Relaxed structures from a DFT study of RuF3 adsorbed on Al-terminated RuAl(100) precovered with 9.3 Al per nm²

They can include metastable forms and reference structures, such as a clean host or a free molecule. Learned potentials proposed many of the starting structures, and made any amorphous part.

A slab (Al58F3Ru37), relaxed in rev-vdW-DF2 with the first 48 atoms held:
98
Lattice="10.7907 0 0 -4.1503 9.9606 0 0 0 25" pbc="T T F"
Al 0 0 6
Al 4.15 0.83 6
Al 8.3 1.66 6
Al 1.66 2.49 6
Al 5.81 3.32 6
Al -0.83 4.15 6
Al 3.32 4.98 6
Al 7.471 5.81 6
Al 0.83 6.64 6
Al 4.98 7.471 6
Al -1.66 8.3 6
Al 2.49 9.131 6
Ru 2.075 0.415 7.496
Ru 6.225 1.245 7.496
Ru -0.415 2.075 7.496
Ru 3.735 2.905 7.496
Ru 7.886 3.735 7.496
Ru 1.245 4.565 7.496
Ru 5.395 5.395 7.496
Ru -1.245 6.225 7.496
Ru 2.905 7.056 7.496
Ru 7.055 7.886 7.496
Ru 0.415 8.716 7.496
Ru 4.565 9.546 7.496
Al 0 0 8.993
Al 4.15 0.83 8.993
Al 8.3 1.66 8.993
Al 1.66 2.49 8.993
Al 5.81 3.32 8.993
Al -0.83 4.15 8.993
Al 3.32 4.98 8.993
Al 7.471 5.81 8.993
Al 0.83 6.64 8.993
Al 4.98 7.471 8.993
Al -1.66 8.3 8.993
Al 2.49 9.131 8.993
Ru 2.075 0.415 10.489
Ru 6.225 1.245 10.489
Ru -0.415 2.075 10.489
Ru 3.735 2.905 10.489
Ru 7.886 3.735 10.489
Ru 1.245 4.565 10.489
Ru 5.395 5.395 10.489
Ru -1.245 6.225 10.489
Ru 2.905 7.056 10.489
Ru 7.055 7.886 10.489
Ru 0.415 8.716 10.489
Ru 4.565 9.546 10.489
Al -0.827 4.138 11.942
Al 0.818 6.646 11.946
Al 4.989 7.497 11.948
Al 4.147 0.854 12.034
Al 8.265 1.66 11.979
Al 1.699 2.46 11.986
Al 5.8 3.292 11.996
Al 3.326 4.957 11.954
Al 7.473 5.817 11.955
Al -1.673 8.318 11.993
Al 2.474 9.174 11.975
Al -4.122 9.938 11.983
Ru -0.39 2.049 13.432
Ru 2.884 7.079 13.444
Ru 7.9 3.719 13.491
Ru 1.257 4.559 13.461
Ru 5.383 5.456 13.459
Ru -1.234 6.173 13.489
Ru 7.054 7.892 13.547
Ru 0.414 8.742 13.481
Ru 4.539 9.561 13.467
Ru 3.737 2.885 13.602
Ru 2.063 0.403 13.735
Ru 6.236 1.239 13.789
Al 3.315 5.039 14.748
Al 5.805 3.49 14.778
Al -0.779 4.062 14.791
Al 7.465 5.793 14.767
Al 0.831 6.642 14.76
Al 4.921 7.532 14.808
Al -1.583 8.169 14.815
Al 10.65 0.001 14.884
Al 8.457 1.667 14.876
Al 1.598 2.542 14.875
Al 2.496 9.046 14.898
Al 4.138 0.761 15.098
Al 6.347 1.596 16.517
Al 1.903 0.09 16.575
Al 7.906 3.755 16.582
Al -1.228 6.036 16.593
Al 7.071 7.832 16.578
Al 3.771 3.081 16.653
Al 1.314 4.607 16.671
Al 5.349 5.516 16.663
Al 2.864 7.011 16.674
Al 0.371 8.39 16.944
Ru 4.13 0.875 17.698
F 6.222 0.689 18.028
F 2.039 1 18.09
F 0.177 8.479 18.66

A slab (Al58F3Ru37), relaxed in rev-vdW-DF2 with the first 48 atoms held:
98
Lattice="10.7907 0 0 -4.1503 9.9606 0 0 0 25" pbc="T T F"
Al 0 0 6
Al 4.15 0.83 6
Al 8.3 1.66 6
Al 1.66 2.49 6
Al 5.81 3.32 6
Al -0.83 4.15 6
Al 3.32 4.98 6
Al 7.471 5.81 6
Al 0.83 6.64 6
Al 4.98 7.471 6
Al -1.66 8.3 6
Al 2.49 9.131 6
Ru 2.075 0.415 7.496
Ru 6.225 1.245 7.496
Ru -0.415 2.075 7.496
Ru 3.735 2.905 7.496
Ru 7.886 3.735 7.496
Ru 1.245 4.565 7.496
Ru 5.395 5.395 7.496
Ru -1.245 6.225 7.496
Ru 2.905 7.056 7.496
Ru 7.055 7.886 7.496
Ru 0.415 8.716 7.496
Ru 4.565 9.546 7.496
Al 0 0 8.993
Al 4.15 0.83 8.993
Al 8.3 1.66 8.993
Al 1.66 2.49 8.993
Al 5.81 3.32 8.993
Al -0.83 4.15 8.993
Al 3.32 4.98 8.993
Al 7.471 5.81 8.993
Al 0.83 6.64 8.993
Al 4.98 7.471 8.993
Al -1.66 8.3 8.993
Al 2.49 9.131 8.993
Ru 2.075 0.415 10.489
Ru 6.225 1.245 10.489
Ru -0.415 2.075 10.489
Ru 3.735 2.905 10.489
Ru 7.886 3.735 10.489
Ru 1.245 4.565 10.489
Ru 5.395 5.395 10.489
Ru -1.245 6.225 10.489
Ru 2.905 7.056 10.489
Ru 7.055 7.886 10.489
Ru 0.415 8.716 10.489
Ru 4.565 9.546 10.489
Al 4.159 0.808 11.97
Al 8.292 1.651 11.96
Al 1.653 2.502 11.965
Al 5.806 3.33 11.959
Al -0.827 4.162 11.973
Al 3.308 4.992 11.972
Al 7.466 5.831 11.98
Al 0.831 6.643 11.992
Al 4.986 7.476 11.984
Al -1.653 8.289 11.997
Al 2.494 9.125 11.989
Al 6.646 9.934 11.963
Ru 2.051 0.423 13.485
Ru 6.224 1.257 13.518
Ru -0.406 2.05 13.456
Ru 3.716 2.889 13.455
Ru 7.873 3.721 13.479
Ru 1.231 4.539 13.549
Ru 5.377 5.427 13.529
Ru 2.909 7.048 13.548
Ru 4.603 9.559 13.506
Ru -1.242 6.223 13.555
Ru 7.053 7.92 13.603
Ru 0.445 8.729 13.586
Al 4.108 0.854 14.823
Al 8.331 1.648 14.824
Al 5.761 3.333 14.763
Al -0.858 4.046 14.808
Al 3.318 4.92 14.813
Al 7.467 5.766 14.775
Al 0.83 6.622 14.829
Al -1.648 8.354 14.849
Al 1.68 2.438 14.937
Al 4.969 7.534 14.9
Al 2.598 9.164 14.852
Al -0.008 0.098 14.976
Al 6.197 1.321 16.618
Al 1.182 4.485 16.62
Al 5.366 5.403 16.639
F -0.012 0.772 16.688
Al 7.751 3.707 16.69
Al -1.221 6.023 16.674
Al 2.875 6.865 16.717
Al 0.766 8.691 16.725
Al 3.856 2.906 16.814
Al 7.258 7.566 16.757
Al -1.576 9.747 17.251
Ru 1.555 2.155 17.413
F 3.206 2.999 18.487
F 1.977 0.129 18.827

A slab (Al58F3Ru37), relaxed in rev-vdW-DF2 with the first 48 atoms held:
98
Lattice="10.7907 0 0 -4.1503 9.9606 0 0 0 25" pbc="T T F"
Al 0 0 6
Al 4.15 0.83 6
Al 8.3 1.66 6
Al 1.66 2.49 6
Al 5.81 3.32 6
Al -0.83 4.15 6
Al 3.32 4.98 6
Al 7.471 5.81 6
Al 0.83 6.64 6
Al 4.98 7.471 6
Al -1.66 8.3 6
Al 2.49 9.131 6
Ru 2.075 0.415 7.496
Ru 6.225 1.245 7.496
Ru -0.415 2.075 7.496
Ru 3.735 2.905 7.496
Ru 7.886 3.735 7.496
Ru 1.245 4.565 7.496
Ru 5.395 5.395 7.496
Ru -1.245 6.225 7.496
Ru 2.905 7.056 7.496
Ru 7.055 7.886 7.496
Ru 0.415 8.716 7.496
Ru 4.565 9.546 7.496
Al 0 0 8.993
Al 4.15 0.83 8.993
Al 8.3 1.66 8.993
Al 1.66 2.49 8.993
Al 5.81 3.32 8.993
Al -0.83 4.15 8.993
Al 3.32 4.98 8.993
Al 7.471 5.81 8.993
Al 0.83 6.64 8.993
Al 4.98 7.471 8.993
Al -1.66 8.3 8.993
Al 2.49 9.131 8.993
Ru 2.075 0.415 10.489
Ru 6.225 1.245 10.489
Ru -0.415 2.075 10.489
Ru 3.735 2.905 10.489
Ru 7.886 3.735 10.489
Ru 1.245 4.565 10.489
Ru 5.395 5.395 10.489
Ru -1.245 6.225 10.489
Ru 2.905 7.056 10.489
Ru 7.055 7.886 10.489
Ru 0.415 8.716 10.489
Ru 4.565 9.546 10.489
Al 7.46 5.809 11.946
Al 0.007 0.005 11.96
Al 4.162 0.831 11.967
Al 8.309 1.654 11.961
Al 1.648 2.513 11.992
Al 5.801 3.319 11.954
Al -0.791 4.141 11.991
Al 3.254 5.014 12.025
Al 0.863 6.613 12.028
Al 4.945 7.484 11.981
Al -1.64 8.296 11.954
Al 2.5 9.108 11.999
Ru 5.356 5.423 13.445
Ru 2.094 0.394 13.49
Ru 6.251 1.273 13.512
Ru -0.407 2.062 13.493
Ru 3.719 2.935 13.473
Ru 7.865 3.714 13.471
Ru -1.269 6.189 13.471
Ru 7.063 7.897 13.475
Ru 0.454 8.723 13.531
Ru 4.581 9.553 13.482
Ru 2.895 7.043 13.739
Ru 1.253 4.53 13.829
Al 7.404 5.793 14.738
Al 10.771 0.024 14.848
Al 4.168 0.883 14.768
Al 5.772 3.378 14.791
Al -1.648 8.273 14.751
Al 8.365 1.637 14.871
Al 1.683 2.357 14.882
Al -0.93 4.095 14.854
Al 0.674 6.672 14.886
Al 5.048 7.516 14.867
Al 2.56 9.216 14.88
Al 3.502 4.92 15.091
Al 6.239 1.373 16.604
Al 7.799 3.729 16.619
Al 1.342 4.531 16.635
Al 2.754 7.044 16.581
Al 7.138 7.973 16.608
Al 0.453 8.8 16.643
Al 2.119 0.295 16.658
Al -1.479 6.215 16.704
Al 3.692 2.633 16.93
Al 5.701 5.659 16.944
F 0.182 3.775 17.634
Ru 3.457 5.018 17.662
F 3.812 2.876 18.654
F 5.593 5.541 18.68

A slab (Al58F3Ru37), relaxed in rev-vdW-DF2 with the first 48 atoms held:
98
Lattice="10.7907 0 0 -4.1503 9.9606 0 0 0 25" pbc="T T F"
Al 0 0 6
Al 4.15 0.83 6
Al 8.3 1.66 6
Al 1.66 2.49 6
Al 5.81 3.32 6
Al -0.83 4.15 6
Al 3.32 4.98 6
Al 7.471 5.81 6
Al 0.83 6.64 6
Al 4.98 7.471 6
Al -1.66 8.3 6
Al 2.49 9.131 6
Ru 2.075 0.415 7.496
Ru 6.225 1.245 7.496
Ru -0.415 2.075 7.496
Ru 3.735 2.905 7.496
Ru 7.886 3.735 7.496
Ru 1.245 4.565 7.496
Ru 5.395 5.395 7.496
Ru -1.245 6.225 7.496
Ru 2.905 7.056 7.496
Ru 7.055 7.886 7.496
Ru 0.415 8.716 7.496
Ru 4.565 9.546 7.496
Al 0 0 8.993
Al 4.15 0.83 8.993
Al 8.3 1.66 8.993
Al 1.66 2.49 8.993
Al 5.81 3.32 8.993
Al -0.83 4.15 8.993
Al 3.32 4.98 8.993
Al 7.471 5.81 8.993
Al 0.83 6.64 8.993
Al 4.98 7.471 8.993
Al -1.66 8.3 8.993
Al 2.49 9.131 8.993
Ru 2.075 0.415 10.489
Ru 6.225 1.245 10.489
Ru -0.415 2.075 10.489
Ru 3.735 2.905 10.489
Ru 7.886 3.735 10.489
Ru 1.245 4.565 10.489
Ru 5.395 5.395 10.489
Ru -1.245 6.225 10.489
Ru 2.905 7.056 10.489
Ru 7.055 7.886 10.489
Ru 0.415 8.716 10.489
Ru 4.565 9.546 10.489
Al -0.838 4.124 11.949
Al 3.332 4.975 11.947
Al 4.977 7.483 11.942
Al 0.035 0 11.978
Al 4.153 0.806 12.033
Al 8.272 1.682 11.983
Al 1.676 2.447 11.975
Al 5.823 3.303 11.993
Al 7.468 5.804 11.954
Al 0.825 6.664 11.955
Al -1.65 8.328 11.995
Al 2.451 9.161 11.986
Ru 1.267 4.54 13.446
Ru 4.54 9.572 13.432
Ru -0.389 2.059 13.467
Ru 3.736 2.879 13.48
Ru 7.887 3.728 13.547
Ru 5.385 5.449 13.487
Ru -1.232 6.165 13.459
Ru 2.894 7.061 13.464
Ru 7.041 7.902 13.491
Ru 0.414 8.735 13.603
Ru 6.236 1.258 13.734
Ru 2.064 0.42 13.787
Al 0.834 6.582 14.748
Al 5.732 3.452 14.814
Al -0.772 4.088 14.809
Al 3.321 4.978 14.761
Al 7.476 5.828 14.766
Al 4.93 7.559 14.792
Al -1.655 8.131 14.777
Al 8.44 1.658 14.884
Al 1.655 2.572 14.898
Al 2.553 9.081 14.876
Al 6.484 9.953 14.877
Al 4.162 0.898 15.097
Al 1.953 0.064 16.516
Al 6.395 1.571 16.577
Al 7.867 3.791 16.578
Al 5.378 5.584 16.595
Al 7.035 7.865 16.583
Al 1.285 4.609 16.67
Al -1.201 6.105 16.663
Al 2.838 7.013 16.667
Al 0.382 8.539 16.652
Al 3.779 3.227 16.941
Ru 4.169 0.781 17.7
F 2.077 0.965 18.033
F 6.261 0.66 18.092
F 3.962 3.146 18.659
